Relaxed structures from a DFT study of these cases:
- (cyclopentadienyl)tris(dimethylamido)hafnium adsorbed on a full inhibitor layer of (dimethylamino)trimethylsilane (bound by SiMe3(NMe2) + H* → SiC3H9* + C2H7N; 2.8 per nm²), less one molecule per cell, on amorphous SiO2 with 4.1 OH per nm²
- the reaction O-H* + HfCp(NMe2)3 → O-Hf(C5H5)(NMe2)2* + HNMe2 (HfCp(NMe2)3 = (cyclopentadienyl)tris(dimethylamido)hafnium) at a full inhibitor layer of (dimethylamino)trimethylsilane (bound by SiMe3(NMe2) + H* → SiC3H9* + C2H7N; 2.8 per nm²), less one molecule per cell, on amorphous SiO2 with 4.1 OH per nm²
- the reaction O-[C3H9Si]* + HfCp(NMe2)3 → O-Hf(C5H5)(NMe2)2* + [C3H9Si]NMe2 (HfCp(NMe2)3 = (cyclopentadienyl)tris(dimethylamido)hafnium) at a full inhibitor layer of (dimethylamino)trimethylsilane (bound by SiMe3(NMe2) + H* → SiC3H9* + C2H7N; 2.8 per nm²) on amorphous SiO2 with 4.1 OH per nm²
- the reaction O-[C3H9Si]* + HfCp(NMe2)3 → O-Hf(C5H5)(NMe2)2* + [C3H9Si]NMe2 (HfCp(NMe2)3 = (cyclopentadienyl)tris(dimethylamido)hafnium) at a full inhibitor layer of (dimethylamino)trimethylsilane (bound by SiMe3(NMe2) + H* → SiC3H9* + C2H7N; 2.8 per nm²), less one molecule per cell, on amorphous SiO2 with 4.1 OH per nm²
- the reaction O-H* + HfCp(NMe2)3 → O-Hf(C5H5)(NMe2)2* + HNMe2 (HfCp(NMe2)3 = (cyclopentadienyl)tris(dimethylamido)hafnium) at a full inhibitor layer of (dimethylamino)trimethylsilane (bound by SiMe3(NMe2) + H* → SiC3H9* + C2H7N; 2.8 per nm²) on amorphous SiO2 with 4.1 OH per nm²
- (cyclopentadienyl)tris(dimethylamido)hafnium adsorbed on a full inhibitor layer of (dimethylamino)trimethylsilane (bound by SiMe3(NMe2) + H* → SiC3H9* + C2H7N; 2.8 per nm²) on amorphous SiO2 with 4.1 OH per nm²

They can include metastable forms and reference structures, such as a clean host or a free molecule. Learned potentials proposed many of the starting structures, and made any amorphous part.

A slab (C20H59HfN3O60Si32), relaxed in r2SCAN+rVV10 with the first 34 atoms held:
175
Lattice="12.0481 0 0 -0.1842 12.0409 0 0 0 32.5" pbc="T T F"
H 6.495 8.504 6
H 1.397 2.37 6.221
H 5.891 4.253 6.189
H 11.44 11.547 6.236
O 0.269 11.591 6.618
O 0.771 2.226 6.933
O 8.161 3.645 7.092
H 10.633 4.226 7.212
Si 6.606 3.958 7.436
Si 6.571 8.685 7.449
Si 0.771 0.764 7.654
O 7.192 10.182 7.744
H 2.94 4.14 7.884
Si 9.444 3.98 8.027
O 5.941 2.668 8.148
O 7.549 7.546 8.092
O 5.076 8.57 8.086
O 2.237 0.405 8.21
O 6.488 5.182 8.481
O 9.145 0.083 8.704
O 11.695 0.874 8.784
O 9.067 5.368 8.81
O 3.884 10.753 8.875
O 9.703 2.679 8.951
Si 7.654 6.183 8.968
Si 7.948 10.878 9.001
Si 3.326 0.06 9.347
Si 10.2 1.178 9.301
Si 4.285 9.267 9.312
O 8.806 9.659 9.647
O 2.968 8.441 9.835
O 6.863 11.426 10.101
O 5.329 9.28 10.562
O 2.308 11.819 10.685
Si 3.017 4.302 9.326
O 3.056 5.899 9.443
O 4.472 1.159 9.661
Si 5.357 2.513 9.656
O 4.374 3.737 9.992
O 1.796 3.624 10.149
O 7.287 6.452 10.515
Si 2.868 7.016 10.561
O 6.539 2.633 10.764
O 10.333 1.097 10.907
O 1.418 6.771 11.239
Si 9.208 9.476 11.212
O 11.732 3.274 11.543
O 10.688 10.011 11.506
O 4.141 7.036 11.582
O 9.036 3.185 11.74
Si 1.299 3.326 11.665
O 9.004 7.959 11.704
Si 7.111 11.473 11.72
Si 10.446 2.375 11.912
Si 7.666 7.078 11.943
Si 4.97 8.406 11.919
Si 7.598 2.459 11.97
Si 1.989 0.294 12.128
O 7.898 0.876 12.077
O 8.198 10.364 12.093
O 1.964 1.929 12.197
O 0.305 11.831 12.369
O 6.408 7.965 12.531
O 1.696 4.585 12.642
Si 1.171 6.135 12.714
Si 11.373 10.642 12.83
O 5.91 11.213 12.781
O 3.986 9.255 12.877
O 7.974 5.95 13.048
O 11.7 6.176 13.274
O 2.73 11.618 13.257
O 10.686 1.887 13.421
O 7.076 2.871 13.448
O 0.171 9.398 13.429
O 1.935 7.217 13.673
O 10.297 11.325 13.848
Si 3.343 10.281 13.954
Si 1.122 8.471 14.361
Si 5.919 11.321 14.426
Si 10.217 0.772 14.496
H 4.298 3.493 14.612
Si 8.334 6.159 14.624
H 5.286 4.956 14.695
O 9.698 7.035 14.721
O 6.088 0.847 14.807
O 8.672 1.15 14.843
Si 7.263 1.947 14.785
Si 11.226 6.525 14.816
H 6.631 7.572 14.845
H 1.947 1.777 14.934
O 2.262 9.491 14.881
O 4.508 10.74 14.956
O 7.107 10.523 15.146
H 0.852 3.156 15.159
C 4.657 4.281 15.28
O 8.705 4.787 15.387
O 7.101 6.909 15.361
O 0.12 7.732 15.403
H 3.786 4.848 15.615
C 1.422 2.382 15.678
H 8.032 4.156 15.72
O 11.049 0.878 15.849
H 10.555 4.731 15.842
O 11.387 5.222 15.754
O 7.028 2.908 16.07
H 2.179 2.889 16.279
H 9.394 8.751 16.311
H 9.971 10.418 16.34
H 1.37 11.259 16.544
Si 5.601 3.568 16.716
H 1.738 5.939 16.665
Si 0.304 1.358 16.754
C 9.283 9.713 16.81
Si 7.541 10.336 16.762
H 4.367 1.415 16.924
H 6.406 8.16 17.213
H 8.391 0.638 17.346
H 2.645 8.094 17.278
H 5.297 9.526 17.397
C 0.958 11.853 17.364
H 6.751 5.637 17.481
H 6.654 0.39 17.575
C 4.64 2.236 17.59
H 9.652 6.276 17.576
C 6.321 9.185 17.572
H 2.837 5.034 17.724
C 1.881 5.582 17.694
C 7.45 11.963 17.67
H 11.245 3.29 17.84
C 6.174 4.835 17.945
H 1.075 4.87 17.896
H 9.593 9.595 17.852
H 0.247 11.222 17.905
H 1.965 0.053 18.043
H 3.716 2.662 17.993
H 10.834 7.507 18.029
C 11.69 2.35 18.177
H 3.866 7.239 18.224
C 2.855 7.671 18.273
H 5.202 1.831 18.435
H 5.315 5.294 18.443
C 10.125 6.778 18.434
N 1.873 6.68 18.646
H 10.924 1.791 18.721
H 6.791 4.367 18.715
H 6.484 9.176 18.654
H 7.612 11.766 18.734
H 0.428 2.615 18.89
H 9.38 4.306 18.915
H 9.323 7.334 18.953
H 2.882 8.493 18.987
N 10.79 5.828 19.297
C 9.864 4.822 19.76
H 0.919 9.538 19.76
H 2.956 4.364 19.903
Hf 0.539 6.36 20.15
H 10.374 4.062 20.353
H 9.05 5.252 20.371
H 2.243 2.853 20.503
H 10.527 8.763 20.551
C 0.7 8.88 20.589
C 2.421 3.914 20.74
N 1.184 4.618 20.995
C 11.464 8.475 21.004
C 1.652 8.252 21.432
H 2.725 8.349 21.365
H 3.089 3.935 21.616
H 0.199 3.009 21.951
C 0.492 4.054 22.133
C 11.617 7.588 22.099
H 11.624 4.611 22.354
C 0.952 7.465 22.372
H 10.815 7.1 22.632
H 1.116 4.064 23.041
H 1.393 6.855 23.144

A slab (C20H59HfN3O60Si32), relaxed in r2SCAN+rVV10 with the first 34 atoms held:
175
Lattice="12.0481 0 0 -0.1842 12.0409 0 0 0 32.5" pbc="T T F"
H 6.495 8.504 6
H 1.397 2.37 6.221
H 5.891 4.253 6.189
H 11.44 11.547 6.236
O 0.269 11.591 6.618
O 0.771 2.226 6.933
O 8.161 3.645 7.092
H 10.633 4.226 7.212
Si 6.606 3.958 7.436
Si 6.571 8.685 7.449
Si 0.771 0.764 7.654
O 7.192 10.182 7.744
H 2.94 4.14 7.884
Si 9.444 3.98 8.027
O 5.941 2.668 8.148
O 7.549 7.546 8.092
O 5.076 8.57 8.086
O 2.237 0.405 8.21
O 6.488 5.182 8.481
O 9.145 0.083 8.704
O 11.695 0.874 8.784
O 9.067 5.368 8.81
O 3.884 10.753 8.875
O 9.703 2.679 8.951
Si 7.654 6.183 8.968
Si 7.948 10.878 9.001
Si 3.326 0.06 9.347
Si 10.2 1.178 9.301
Si 4.285 9.267 9.312
O 8.806 9.659 9.647
O 2.968 8.441 9.835
O 6.863 11.426 10.101
O 5.329 9.28 10.562
O 2.308 11.819 10.685
Si 3.017 4.299 9.327
O 3.058 5.896 9.446
O 4.474 1.158 9.661
Si 5.36 2.512 9.659
O 4.375 3.734 9.993
O 1.796 3.62 10.15
O 7.282 6.452 10.514
Si 2.871 7.016 10.562
O 6.54 2.635 10.77
O 10.333 1.093 10.906
O 1.422 6.775 11.242
Si 9.213 9.469 11.207
O 11.731 3.27 11.55
O 10.701 9.989 11.481
O 4.142 7.038 11.584
Si 1.299 3.324 11.667
O 9.002 7.953 11.702
Si 7.116 11.468 11.721
O 9.039 3.178 11.762
Si 10.45 2.363 11.919
Si 7.659 7.079 11.941
Si 4.968 8.41 11.921
Si 7.598 2.453 11.978
Si 1.992 0.293 12.13
O 7.903 0.871 12.07
O 8.208 10.361 12.088
O 1.962 1.928 12.204
O 0.308 11.821 12.356
O 6.409 7.974 12.531
O 1.696 4.584 12.642
Si 1.18 6.135 12.716
Si 11.39 10.617 12.802
O 5.926 11.209 12.797
O 3.983 9.26 12.878
O 7.956 5.951 13.049
O 11.706 6.186 13.267
O 2.733 11.621 13.261
O 10.703 1.855 13.422
O 0.204 9.38 13.391
O 7.075 2.847 13.463
O 1.949 7.209 13.681
O 10.298 11.278 13.818
Si 3.346 10.286 13.961
Si 1.14 8.471 14.354
Si 5.934 11.303 14.444
Si 10.231 0.718 14.475
Si 8.331 6.179 14.617
O 9.692 7.062 14.686
O 6.111 0.824 14.847
O 8.689 1.105 14.819
Si 7.288 1.921 14.796
Si 11.219 6.558 14.796
H 6.64 7.599 14.86
O 2.268 9.495 14.891
O 4.514 10.733 14.962
H 0.762 3.261 15.066
H 4.25 3.653 15.069
H 1.836 1.853 15.155
H 5.241 5.118 15.158
O 7.111 10.479 15.161
O 8.722 4.814 15.383
O 7.11 6.933 15.372
O 0.123 7.751 15.395
C 1.252 2.565 15.747
H 8.065 4.151 15.689
O 11.089 0.768 15.818
C 4.705 4.376 15.753
H 10.527 4.788 15.845
O 11.366 5.271 15.759
O 7.125 2.884 16.084
H 9.904 9.933 16.122
H 3.896 4.893 16.278
H 1.953 3.144 16.353
H 9.18 8.402 16.612
Si 0.031 1.654 16.809
C 9.216 9.467 16.832
Si 7.547 10.265 16.773
Si 5.827 3.536 16.967
H 4.625 1.375 17.155
H 10.156 3.164 17.228
H 0.926 5.413 17.235
H 6.109 8.262 17.172
H 8.702 0.454 17.329
H 1.357 11.801 17.288
H 6.946 0.472 17.525
H 2.447 7.616 17.455
H 7.085 5.561 17.629
C 6.225 9.253 17.613
H 5.259 9.764 17.577
C 7.658 11.906 17.652
C 4.919 2.171 17.845
C 10.972 2.757 17.832
H 9.637 9.594 17.833
C 0.913 0.425 17.888
C 1.748 5.554 17.922
C 2.553 6.711 18.037
C 6.662 4.699 18.149
H 10.069 5.923 18.121
H 11.195 7.291 18.154
H 4.006 2.595 18.272
H 11.498 3.602 18.285
H 0.018 11.846 18.44
H 1.562 0.918 18.618
H 10.507 2.179 18.636
H 5.496 1.731 18.66
H 7.469 4.191 18.683
H 6.491 9.118 18.666
H 7.771 11.712 18.723
C 10.516 6.692 18.771
C 2.204 4.616 18.884
H 5.95 5.076 18.885
H 1.778 3.637 19.063
C 3.502 6.488 19.064
H 9.7 7.356 19.097
H 1.8 10.23 19.22
H 4.261 7.182 19.393
C 3.287 5.194 19.586
H 3.068 9.048 19.571
N 11.205 6.112 19.905
C 2.17 9.516 19.969
H 9.87 4.487 20.145
H 11.618 9.911 20.065
Hf 1.147 6.489 20.157
N 1.161 8.531 20.303
H 3.834 4.739 20.399
C 10.305 5.324 20.715
C -0.025 9.206 20.807
H 2.462 10.103 20.853
H 9.46 5.931 21.079
H 11.238 8.489 21.055
H 1.818 3.767 21.588
H 10.827 4.914 21.58
H 0.201 9.789 21.713
N 1.378 5.772 22.054
C 1.726 4.427 22.452
H 0.948 7.636 22.93
H 2.676 4.394 23.008
H 0.957 3.996 23.111
C 1.207 6.617 23.221
H 2.126 6.665 23.824
H 0.41 6.236 23.877

A slab (C9H36O60Si32), relaxed in r2SCAN+rVV10 with the first 34 atoms held:
137
Lattice="12.0481 0 0 -0.1842 12.0409 0 0 0 27.5" pbc="T T F"
H 6.495 8.504 6
H 1.397 2.37 6.221
H 5.891 4.253 6.189
H 11.44 11.547 6.235
O 0.269 11.591 6.618
O 0.771 2.226 6.933
O 8.161 3.645 7.092
H 10.633 4.226 7.212
Si 6.606 3.958 7.436
Si 6.571 8.685 7.449
Si 0.771 0.764 7.654
O 7.192 10.182 7.743
H 2.94 4.14 7.884
Si 9.444 3.98 8.027
O 5.941 2.668 8.148
O 7.549 7.546 8.092
O 5.076 8.57 8.086
O 2.237 0.405 8.21
O 6.488 5.182 8.481
O 9.145 0.083 8.704
O 11.695 0.874 8.784
O 9.067 5.368 8.81
O 3.884 10.753 8.875
O 9.703 2.679 8.951
Si 7.654 6.183 8.968
Si 7.948 10.878 9
Si 3.326 0.06 9.347
Si 10.2 1.178 9.301
Si 4.285 9.267 9.312
O 8.806 9.659 9.647
O 2.968 8.441 9.835
O 6.863 11.426 10.101
O 5.329 9.28 10.562
O 2.308 11.819 10.685
Si 3.013 4.302 9.329
O 3.031 5.897 9.463
O 4.471 1.161 9.661
Si 5.357 2.515 9.658
O 4.377 3.742 9.991
O 1.799 3.612 10.153
O 7.289 6.451 10.516
Si 2.857 7.023 10.577
O 6.541 2.632 10.765
O 10.341 1.096 10.906
Si 9.218 9.472 11.206
O 1.414 6.784 11.278
O 10.704 10 11.477
O 11.742 3.275 11.564
O 4.138 7.041 11.589
O 9.047 3.182 11.742
Si 1.31 3.328 11.674
O 9.011 7.956 11.701
Si 7.121 11.469 11.719
Si 10.456 2.369 11.916
Si 7.671 7.078 11.943
Si 4.972 8.409 11.921
Si 7.608 2.457 11.967
Si 1.997 0.298 12.13
O 7.905 0.873 12.076
O 8.212 10.363 12.087
O 1.974 1.932 12.21
O 0.311 11.835 12.366
O 6.412 7.966 12.529
O 1.719 4.586 12.646
Si 1.189 6.133 12.755
Si 11.389 10.629 12.801
O 5.926 11.204 12.783
O 3.992 9.261 12.881
O 7.982 5.954 13.051
O 2.747 11.632 13.255
O 10.692 1.863 13.422
O 7.096 2.869 13.448
O 11.735 6.131 13.364
O 0.208 9.392 13.384
O 1.952 7.223 13.706
O 10.285 11.288 13.807
Si 3.356 10.296 13.957
Si 1.142 8.496 14.361
Si 5.94 11.314 14.428
Si 10.227 0.725 14.475
H 4.28 3.506 14.601
Si 8.349 6.177 14.625
H 5.26 4.975 14.7
O 9.709 7.058 14.713
O 6.115 0.841 14.804
Si 7.288 1.941 14.783
H 6.648 7.591 14.828
O 8.696 1.142 14.852
Si 11.24 6.573 14.877
O 2.272 9.522 14.887
H 0.64 3.234 15.008
O 4.525 10.747 14.957
H 1.884 1.987 15.202
O 7.125 10.512 15.152
C 4.648 4.28 15.28
O 8.721 4.815 15.404
O 7.113 6.932 15.355
O 0.126 7.803 15.414
H 3.778 4.834 15.645
C 1.189 2.639 15.74
H 8.044 4.176 15.713
O 11.105 0.752 15.806
O 11.389 5.364 15.934
H 10.579 4.84 16.015
O 7.045 2.909 16.062
H 1.778 3.336 16.339
H 9.264 8.58 16.434
H 9.954 10.2 16.353
Si 5.605 3.549 16.697
H 4.386 1.389 16.845
Si 0.034 1.644 16.804
Si 7.522 10.304 16.777
C 9.22 9.576 16.869
H 6.212 8.22 17.156
H 1.417 11.822 17.216
H 10.118 3.077 17.269
H 8.505 0.562 17.357
H 5.23 9.665 17.444
H 6.751 0.435 17.544
C 4.627 2.205 17.529
H 6.69 5.642 17.454
C 6.224 9.229 17.567
C 7.511 11.943 17.669
C 0.974 0.421 17.842
H 3.683 2.628 17.885
C 10.965 2.707 17.855
C 6.158 4.818 17.931
H 9.527 9.504 17.916
H 11.487 3.571 18.269
H 5.147 1.791 18.396
H 0.108 11.818 18.402
H 5.296 5.242 18.452
H 1.627 0.923 18.56
H 6.42 9.148 18.64
H 10.548 2.13 18.684
H 6.813 4.369 18.681
H 7.633 11.748 18.739

A slab (C9H36O60Si32), relaxed in r2SCAN+rVV10 with the first 34 atoms held:
137
Lattice="12.0481 0 0 -0.1842 12.0409 0 0 0 27.5" pbc="T T F"
H 6.495 8.504 6
H 1.397 2.37 6.221
H 5.891 4.253 6.189
H 11.44 11.547 6.235
O 0.269 11.591 6.618
O 0.771 2.226 6.933
O 8.161 3.645 7.092
H 10.633 4.226 7.212
Si 6.606 3.958 7.436
Si 6.571 8.685 7.449
Si 0.771 0.764 7.654
O 7.192 10.182 7.743
H 2.94 4.14 7.884
Si 9.444 3.98 8.027
O 5.941 2.668 8.148
O 7.549 7.546 8.092
O 5.076 8.57 8.086
O 2.237 0.405 8.21
O 6.488 5.182 8.481
O 9.145 0.083 8.704
O 11.695 0.874 8.784
O 9.067 5.368 8.81
O 3.884 10.753 8.875
O 9.703 2.679 8.951
Si 7.654 6.183 8.968
Si 7.948 10.878 9
Si 3.326 0.06 9.347
Si 10.2 1.178 9.301
Si 4.285 9.267 9.312
O 8.806 9.659 9.647
O 2.968 8.441 9.835
O 6.863 11.426 10.101
O 5.329 9.28 10.562
O 2.308 11.819 10.685
Si 3.013 4.302 9.327
O 3.041 5.898 9.452
O 4.471 1.16 9.661
Si 5.356 2.515 9.656
O 4.374 3.74 9.991
O 1.796 3.615 10.149
O 7.289 6.453 10.515
Si 2.86 7.019 10.569
O 6.542 2.637 10.759
O 10.337 1.099 10.907
Si 9.212 9.479 11.212
O 1.414 6.774 11.259
O 10.692 10.014 11.502
O 11.739 3.275 11.556
O 4.138 7.038 11.584
O 9.042 3.186 11.744
Si 1.307 3.325 11.669
O 9.008 7.961 11.704
Si 7.114 11.476 11.719
Si 10.452 2.374 11.916
Si 7.671 7.078 11.943
Si 4.971 8.406 11.919
Si 7.601 2.463 11.965
Si 1.994 0.294 12.13
O 7.9 0.88 12.072
O 8.203 10.367 12.091
O 1.971 1.929 12.201
O 0.309 11.832 12.373
O 6.41 7.962 12.531
O 1.718 4.582 12.642
Si 1.185 6.129 12.737
Si 11.379 10.64 12.827
O 5.915 11.216 12.781
O 3.992 9.257 12.878
O 7.986 5.951 13.046
O 11.728 6.133 13.334
O 2.741 11.623 13.256
O 10.689 1.878 13.424
O 7.071 2.877 13.44
O 0.183 9.396 13.418
O 1.946 7.223 13.685
O 10.298 11.316 13.847
Si 3.353 10.287 13.955
Si 1.133 8.482 14.363
Si 5.928 11.326 14.427
Si 10.209 0.762 14.493
Si 8.352 6.158 14.62
H 4.242 3.519 14.665
O 9.714 7.035 14.717
O 6.084 0.853 14.804
O 8.664 1.151 14.83
Si 7.259 1.953 14.776
H 5.204 4.999 14.772
H 6.63 7.546 14.819
H 1.885 1.812 14.93
Si 11.244 6.539 14.86
O 2.27 9.504 14.882
O 4.519 10.741 14.956
O 7.122 10.536 15.146
H 0.8 3.195 15.172
C 4.61 4.288 15.35
O 8.725 4.789 15.387
O 7.116 6.909 15.355
O 0.135 7.759 15.415
C 1.368 2.414 15.682
H 8.046 4.161 15.713
H 3.739 4.824 15.737
O 11.025 0.86 15.856
H 10.569 4.778 15.928
O 11.39 5.294 15.877
O 7.026 2.918 16.058
H 2.132 2.911 16.282
H 9.294 8.639 16.307
H 9.975 10.262 16.397
H 1.347 11.296 16.547
Si 5.608 3.556 16.738
Si 0.266 1.376 16.759
C 9.233 9.589 16.834
Si 7.535 10.32 16.765
H 4.397 1.393 16.929
H 6.2 8.246 17.117
H 8.541 0.565 17.351
C 0.968 11.902 17.374
H 6.785 0.456 17.537
H 6.729 5.641 17.467
H 5.252 9.697 17.476
C 4.671 2.204 17.607
C 6.241 9.241 17.559
C 7.539 11.954 17.663
H 11.122 3.265 17.832
H 9.514 9.418 17.877
H 2.007 0.134 17.999
H 3.748 2.619 18.022
C 6.19 4.828 17.955
H 0.306 11.27 17.971
C 11.623 2.359 18.179
H 5.241 1.786 18.439
H 5.337 5.268 18.478
H 6.465 9.123 18.623
H 10.901 1.767 18.747
H 6.843 4.377 18.706
H 7.658 11.758 18.733
H 0.366 2.668 18.866

A slab (C20H59HfN3O60Si32), relaxed in r2SCAN+rVV10 with the first 34 atoms held:
175
Lattice="12.0481 0 0 -0.1842 12.0409 0 0 0 32.5" pbc="T T F"
H 6.495 8.504 6
H 1.397 2.37 6.221
H 5.891 4.253 6.189
H 11.44 11.547 6.236
O 0.269 11.591 6.618
O 0.771 2.226 6.933
O 8.161 3.645 7.092
H 10.633 4.226 7.212
Si 6.606 3.958 7.436
Si 6.571 8.685 7.449
Si 0.771 0.764 7.654
O 7.192 10.182 7.744
H 2.94 4.14 7.884
Si 9.444 3.98 8.027
O 5.941 2.668 8.148
O 7.549 7.546 8.092
O 5.076 8.57 8.086
O 2.237 0.405 8.21
O 6.488 5.182 8.481
O 9.145 0.083 8.704
O 11.695 0.874 8.784
O 9.067 5.368 8.81
O 3.884 10.753 8.875
O 9.703 2.679 8.951
Si 7.654 6.183 8.968
Si 7.948 10.878 9.001
Si 3.326 0.06 9.347
Si 10.2 1.178 9.301
Si 4.285 9.267 9.312
O 8.806 9.659 9.647
O 2.968 8.441 9.835
O 6.863 11.426 10.101
O 5.329 9.28 10.562
O 2.308 11.819 10.685
Si 3.006 4.323 9.335
O 2.976 5.912 9.518
O 4.466 1.171 9.664
Si 5.355 2.524 9.66
O 4.378 3.76 9.981
O 1.796 3.626 10.156
O 7.32 6.446 10.528
Si 2.819 7.045 10.634
O 6.54 2.642 10.775
O 10.366 1.107 10.903
Si 9.237 9.485 11.196
O 1.401 6.801 11.406
O 10.731 10.025 11.4
O 11.768 3.302 11.595
O 4.122 7.066 11.62
O 9.077 3.196 11.692
Si 1.337 3.359 11.688
O 9.042 7.972 11.7
Si 7.141 11.481 11.71
Si 10.48 2.384 11.907
Si 7.643 2.471 11.947
Si 4.986 8.42 11.931
Si 7.709 7.084 11.953
Si 2.017 0.336 12.118
O 7.934 0.884 12.059
O 8.229 10.372 12.079
O 2.019 1.965 12.194
O 0.32 11.904 12.35
O 6.432 7.964 12.521
O 1.769 4.594 12.682
Si 11.428 10.652 12.717
O 5.938 11.225 12.765
Si 1.227 6.129 12.904
O 4.031 9.294 12.9
O 8.064 5.994 13.081
O 0.322 9.437 13.225
O 2.784 11.684 13.232
O 10.691 1.862 13.411
O 7.205 2.891 13.447
O 11.882 5.996 13.737
O 10.281 11.256 13.708
O 1.996 7.28 13.788
Si 3.392 10.359 13.945
H 4.397 3.093 14.271
H 5.297 4.613 14.318
Si 1.174 8.603 14.32
Si 10.26 0.675 14.422
Si 5.964 11.355 14.405
Si 8.424 6.234 14.661
H 6.717 7.662 14.743
O 6.175 0.881 14.76
Si 7.369 1.958 14.779
H 1.031 2.874 14.787
O 9.795 7.082 14.792
O 8.758 1.121 14.886
H 1.988 1.395 14.946
C 4.655 3.947 14.901
O 2.289 9.625 14.879
O 4.545 10.822 14.955
H 3.737 4.492 15.122
O 7.134 10.537 15.125
Si 11.323 6.674 15.163
O 7.182 7.05 15.323
O 0.106 8.078 15.39
C 1.489 2.191 15.506
O 8.72 4.888 15.489
O 11.217 0.593 15.696
H 8.027 4.238 15.722
H 2.269 2.734 16.037
O 7.07 2.922 16.051
H 1.795 4.916 16.053
H 9.472 8.939 16.151
Si 5.507 3.46 16.484
O 11.471 5.869 16.519
H 9.959 10.604 16.468
Si 0.216 1.454 16.637
Si 7.534 10.36 16.747
H 4.52 1.188 16.8
H 10.833 3.439 16.758
H 2.318 7.448 16.771
C 9.29 9.803 16.789
C 2.075 5.251 17.038
H 6.335 5.697 17.103
H 6.283 8.22 17.095
H 1.32 11.5 17.291
H 8.352 0.66 17.36
C 4.674 2.079 17.41
H 9.777 5.207 17.446
C 2.329 6.584 17.418
C 11.165 2.684 17.477
C 6.308 9.209 17.549
H 5.304 9.639 17.492
H 6.621 0.39 17.593
C 5.709 4.939 17.576
H 11.777 8.689 17.568
H 4.724 5.387 17.731
H 9.466 7.442 17.738
C 7.42 11.972 17.676
C 1.007 0.27 17.829
H 10.281 2.15 17.835
H 3.706 2.421 17.772
H 9.563 9.553 17.815
H 7.949 6.615 18.123
H 1.984 3.382 18.238
C 2.143 4.447 18.196
H 5.263 1.809 18.29
H 11.606 3.183 18.343
H 1.762 0.766 18.446
N 9.732 5.484 18.426
C 8.989 6.753 18.429
H 8.224 3.996 18.462
Hf 0.105 5.843 18.548
H 0.083 11.868 18.5
H 6.116 4.693 18.557
C 0.031 8.868 18.6
H 6.554 9.09 18.608
H 1.067 9.249 18.585
H 7.588 11.758 18.736
C 2.596 6.6 18.806
H 11.45 9.678 18.996
C 8.971 4.433 19.129
C 2.48 5.289 19.291
H 9.018 7.193 19.427
H 2.822 7.477 19.393
N -0.088 7.681 19.419
H 9.642 3.653 19.475
H 8.46 4.862 19.99
H 1.201 3.107 20.14
N 11.876 4.708 20.298
H 2.611 4.98 20.315
C 0.473 3.53 20.83
C 0.332 7.992 20.77
H 1.3 8.521 20.773
H 10.359 6.036 20.94
H 11.786 2.738 21.05
C 10.907 5.157 21.283
H 11.657 8.656 21.267
H 0.444 7.094 21.373
H 10.18 4.374 21.543
H 0.995 3.738 21.78
H 11.409 5.433 22.224
